Relaxed crystal structures

Hf2Nb3Si4 (P41212), relaxed in r2SCAN:
{"group": "P4_12_12", "cell": {"a": 6.843, "c": 12.61}, "sites": [["Hf", "8b", 0.9986, 0.6598, 0.2187], ["Nb", "8b", 0.1522, 0.9964, 0.8763], ["Nb", "4a", 0.8301, 0.8301, 0], ["Si", "8b", 0.7007, 0.9555, 0.1867], ["Si", "8b", 0.2085, 0.8645, 0.0732]]}

HfNbGaC (P63mc), relaxed in r2SCAN:
{"group": "P6_3mc", "cell": {"a": 3.189, "c": 13.824}, "sites": [["Hf", "2b", "1/3", "2/3", 0.0924], ["Nb", "2b", "1/3", "2/3", 0.4117], ["Ga", "2b", "1/3", "2/3", 0.7556], ["C", "2a", 0, 0, 0.0001]]}
